Relaxed surfaces of Lu2Y2C3 (I213)

Miller indices refer to the conventional cell with roughly a = 7.7 Å. A slab's termination, or an adsorbate's site, needn't be the most stable one. Unless it was free, the lattice is the bulk crystal's, which may come from another functional.

A (100) slab (18 C, 12 Lu and 12 Y atoms), relaxed in r2SCAN+rVV10 with the first 16 atoms held:
42
Lattice="7.7203 0 0 0 7.7203 0 0 0 26.8804" pbc="T T F"
C 0.893 0 11.51
C 6.827 3.86 11.51
Y 1.569 5.429 11.872
Y 6.152 6.152 11.872
C 3.86 5.79 12.547
Lu 3.521 0.339 13.101
Lu 4.199 3.521 13.101
C 5.79 0.893 13.44
C 1.93 2.967 13.44
Lu 0.339 0.339 13.78
Lu 7.381 3.521 13.78
C 0 5.79 14.334
Y 2.291 5.429 15.009
Y 5.429 6.152 15.009
C 2.967 0 15.37
C 4.754 3.86 15.37
Y 5.606 1.223 7.956
Y 2.117 2.636 7.957
C 0.001 1.929 8.789
Lu 7.312 4.188 9.279
Lu 0.408 7.391 9.279
C 1.884 4.627 9.544
C 5.837 6.951 9.544
C 3.864 1.931 9.564
Lu 4.132 4.193 9.995
Lu 3.589 7.389 9.995
Y 6.161 1.578 11.138
C 3.859 1.931 11.06
Y 1.558 2.283 11.138
Y 5.42 1.578 15.743
Y 2.302 2.283 15.742
C 0.001 1.931 15.821
Lu 7.449 4.193 16.885
Lu 0.272 7.389 16.886
C 7.717 1.931 17.316
C 1.977 4.627 17.336
C 5.744 6.951 17.337
Lu 4.268 4.188 17.601
Lu 3.452 7.391 17.601
C 3.859 1.929 18.092
Y 5.974 1.223 18.924
Y 1.744 2.636 18.923

A (321) slab (30 C, 20 Lu and 20 Y atoms), relaxed in r2SCAN+rVV10 with the first 24 atoms held:
70
Lattice="6.6859 0 0 -2.2286 16.6777 0 0 0 25.3296" pbc="T T F"
Y 3.134 7.705 10.752
C 6.087 0.16 11.146
Lu 2.033 15.382 11.49
C 2.827 2.818 11.777
Lu 4.261 4.693 11.796
C 2.827 10.379 11.939
C 1.63 6.298 12.015
Lu 0.588 12.508 11.977
Y 3.969 12.508 11.977
C 5.056 7.65 12.216
Lu 2.033 0.772 12.646
Y 0.906 4.058 12.557
Y 0.906 9.084 12.622
Y 5.363 1.749 12.816
C -0.599 14.389 12.77
C -0.599 10.881 13.209
Lu 4.261 9.425 13.553
C 2.827 13.54 13.84
Lu 4.261 15.414 13.859
C 5.056 4.423 14.002
Y -0.488 6.552 14.04
Lu 2.816 6.552 14.04
C 3.859 0.342 14.079
C 0.599 1.693 14.279
Lu 2.136 0.071 7.842
C 0.283 1.661 7.903
Lu 4.883 7.266 7.945
Y 1.503 8.2 7.934
C 1.119 2.674 8.069
C -1.415 14.938 8.094
Y 3.411 16.239 8.239
C 0.403 6.143 8.286
Y 5.736 4.155 8.474
Lu 4.255 12.927 8.489
Y 0.76 13.614 8.634
C 3.689 9.101 8.763
Lu 2.107 4.757 9
C 4.103 5.783 9.398
Lu 2.155 10.649 9.784
Y 4.108 1.849 10.035
C 0.728 8.853 9.999
C -0.746 12.402 10.016
C 2.677 13.521 10.125
C 0.561 16.563 10.074
Lu 0.816 1.808 10.236
Y -1.265 10.022 10.257
Lu -0.164 6.746 10.56
Y -1.3 15.07 10.576
C 6.051 3.495 10.802
Y 0.925 14.757 14.561
Y 3.146 3.021 14.66
Lu 2.12 11.431 14.661
Y -1.336 12.54 14.809
C 1.54 8.428 15.067
C 1.727 5.079 15.524
Lu -0.234 3.472 15.594
C 4.133 10.702 15.703
Lu -0.279 9.964 15.975
Lu 5.032 0.536 16.139
C 5.033 7.196 16.135
C -1.693 15.043 16.072
Y 1.818 0.4 16.206
C 0.669 12.385 16.186
C 4.476 2.759 16.528
Lu 3.861 5.127 16.68
Y 3.321 8.804 16.7
Y 2.952 13.784 16.74
Y 0.637 6.822 16.809
C 1.412 15.507 16.926
Lu -0.167 14.048 17.525

A (110) slab (24 C, 16 Lu and 16 Y atoms), relaxed in r2SCAN+rVV10 with the first 22 atoms held:
56
Lattice="6.6859 0 0 -2.2286 12.6071 0 0 0 26.2181" pbc="T T F"
Y 3.134 0.295 11.233
Y 5.363 6.599 11.233
Y 0.906 2.562 11.744
Lu 2.033 5.749 11.744
Y 3.134 8.865 11.744
Lu 4.261 12.053 11.744
Lu 4.261 3.429 12.224
Lu -0.196 9.732 12.224
C 5.056 1.211 12.376
C 0.599 7.515 12.376
C 1.63 0.058 13.109
C 3.859 6.362 13.109
C 1.63 3.517 13.842
C 3.859 9.82 13.842
Lu -0.196 5.005 13.994
Lu 2.033 11.308 13.994
Lu 2.816 1.576 14.474
Y 6.198 1.576 14.474
Y 1.74 7.879 14.474
Lu 5.045 7.879 14.474
Y 3.134 5.023 14.985
Y -1.323 11.326 14.985
C -0.116 3.107 8.149
Lu 1.77 1.788 8.497
Lu 4.344 8.073 8.605
C 3.555 0.179 8.746
Y 4.208 4.816 8.911
C -0.734 6.584 8.85
Y -0.398 11.135 9.024
Lu 2.889 11.251 9.042
Lu 0.722 4.796 9.199
Y 5.222 1.837 9.428
Y 0.917 8.093 9.468
C 0.419 0.232 9.715
C 2.867 6.736 9.781
C 2.822 3.181 10.242
C -1.601 9.393 10.349
C 1.591 10.553 10.928
C -0.547 4.344 11.214
C 5.031 3.566 15.072
C 0.668 9.889 15.317
C 2.781 12.516 15.908
C 0.559 6.303 15.971
C 1.662 1.062 16.357
C 4.003 7.557 16.54
Y 3.187 9.845 16.748
Y 1.003 3.404 16.804
Lu 4.157 2.557 17.055
Lu -0.429 8.828 17.143
Y 0.715 11.962 17.203
Y 5.254 5.509 17.286
C 3.051 4.554 17.423
C -1.473 10.775 17.465
Lu 2.175 6.551 17.643
Lu 6.549 0.383 17.691
C 6.04 2.6 18.125

A (100) slab (30 C, 20 Lu and 20 Y atoms), relaxed in r2SCAN+rVV10 with the first 26 atoms held:
70
Lattice="7.7203 0 0 0 7.7203 0 0 0 34.6006" pbc="T T F"
Lu 0.339 0.339 13.78
Lu 7.381 3.521 13.78
C 0 5.79 14.334
Y 2.291 5.429 15.009
Y 5.429 6.152 15.009
C 2.967 0 15.37
C 4.754 3.86 15.37
Y 5.429 1.569 15.732
Y 2.291 2.291 15.732
C 0 1.93 16.407
Lu 7.381 4.199 16.961
Lu 0.339 7.381 16.961
C 1.93 4.754 17.3
C 5.79 6.827 17.3
Lu 4.199 4.199 17.64
Lu 3.521 7.381 17.64
C 3.86 1.93 18.194
Y 6.152 1.569 18.869
Y 1.569 2.291 18.869
C 0.893 0 19.23
C 6.827 3.86 19.23
Y 1.569 5.429 19.592
Y 6.152 6.152 19.592
C 3.86 5.79 20.267
Lu 3.521 0.339 20.821
Lu 4.199 3.521 20.821
Y 5.591 1.212 7.96
Y 2.133 2.647 7.961
C 0.001 1.93 8.776
Lu 7.308 4.192 9.24
Lu 0.414 7.387 9.24
C 1.875 4.626 9.506
C 5.847 6.956 9.508
C 3.861 1.929 9.595
Lu 4.117 4.222 10.021
Lu 3.605 7.357 10.021
Y 6.177 1.599 11.114
C 3.86 1.931 11.094
Y 1.543 2.26 11.116
C 6.873 3.885 11.474
C 0.849 7.696 11.475
Y 1.531 5.392 11.849
Y 6.192 6.188 11.848
C 3.861 5.79 12.29
Lu 3.573 0.365 13.07
Lu 4.148 3.494 13.07
C 5.834 0.857 13.469
C 1.886 3.004 13.469
C 5.746 0.857 21.132
C 1.974 3.004 21.131
Lu 0.287 0.365 21.531
Lu 7.432 3.494 21.531
C -0.001 5.79 22.311
Y 2.33 5.392 22.752
Y 5.389 6.188 22.752
C 4.708 3.885 23.126
C 3.012 7.696 23.125
Y 5.404 1.599 23.486
C 0 1.931 23.507
Y 2.317 2.26 23.485
Lu 7.463 4.222 24.579
Lu 0.256 7.357 24.579
C 0 1.929 25.006
C 1.985 4.626 25.095
C 5.733 6.956 25.093
Lu 4.272 4.192 25.361
Lu 3.446 7.387 25.36
C 3.859 1.93 25.824
Y 5.989 1.212 26.641
Y 1.727 2.647 26.64
